Relaxed structures from a DFT study of the gas-phase abstraction Rh(MeCp)(chd) + H → Rh(cyclo[C(CH2)CHCHCHCH])(chd) + H2; chd: 1,3-cyclohexadiene

They can include metastable forms and fragments. Learned potentials proposed many of the starting structures.

A free molecule (12 C, 14 H and 1 Rh atoms, doublet), relaxed in ωB97X-D3(BJ):
27
pbc="F F F"
Rh 0.127 0.086 -0.142
C 2.757 0.694 -2.181
H 3.691 0.932 -1.666
H 2.796 0.078 -3.081
C 1.52 1.166 -1.684
C 0.208 0.899 -2.222
H 0.006 0.319 -3.122
C -0.767 1.615 -1.453
H -1.836 1.657 -1.654
C -0.09 2.265 -0.383
H -0.548 2.894 0.379
C 1.304 1.947 -0.489
H 2.091 2.312 0.172
C 0.108 -1.984 0.152
H 0.615 -2.644 -0.556
C 0.817 -1.343 1.219
H 1.89 -1.493 1.364
C 0.049 -0.363 1.925
H 0.61 0.292 2.601
C -1.387 -0.643 2.335
H -1.397 -1.262 3.251
H -1.87 0.31 2.601
C -2.148 -1.333 1.19
H -3.015 -0.728 0.882
H -2.552 -2.311 1.511
C -1.239 -1.527 -0.012
H -1.742 -1.835 -0.936

The reactants' complex (12 C, 16 H and 1 Rh atoms, doublet), relaxed in ωB97X-D3(BJ):
29
pbc="F F F"
Rh -0.279 0.351 -0.286
C 2.369 1.705 -1.769
H 2.461 0.839 -2.44
H 3.03 1.54 -0.905
H 2.731 2.597 -2.31
C 0.947 1.892 -1.329
C 0.503 2.496 -0.119
H 1.15 2.834 0.691
C -0.927 2.561 -0.137
H -1.558 2.973 0.65
C -1.378 2.038 -1.378
H -2.416 1.954 -1.701
C -0.235 1.582 -2.101
H -0.238 1.156 -3.104
C -1.927 -1.261 1.423
H -2.948 -0.925 1.63
C -0.827 -0.304 1.647
H -1.03 0.577 2.262
C 0.498 -0.723 1.401
H 1.308 -0.132 1.841
C 0.788 -2.207 1.28
H 0.926 -2.585 2.312
H 1.742 -2.374 0.756
C -0.33 -3.006 0.6
H -0.214 -2.95 -0.497
H -0.243 -4.074 0.861
C -1.707 -2.501 0.947
H -2.558 -3.164 0.758
H 0.362 -0.887 -0.984
